Relaxed surfaces of GaTe (P-3m1)

Miller indices refer to the conventional cell with roughly a = 4.1 Å, c = 8.2 Å. A slab's termination, or an adsorbate's site, needn't be the most stable one. Unless it was free, the lattice is the bulk crystal's, which may come from another functional.

A (0001) slab (4 Ga and 4 Te atoms), relaxed in r2SCAN+rVV10:
8
Lattice="4.0938 0 0 -2.0469 3.5453 0 0 0 27.5441" pbc="T T F"
Te 2.047 1.182 7.13
Ga 0 0 8.371
Ga 0 0 10.787
Te 0 2.364 12.028
Te 2.047 1.182 15.516
Ga 0 0 16.757
Ga 0 0 19.174
Te 0 2.364 20.415
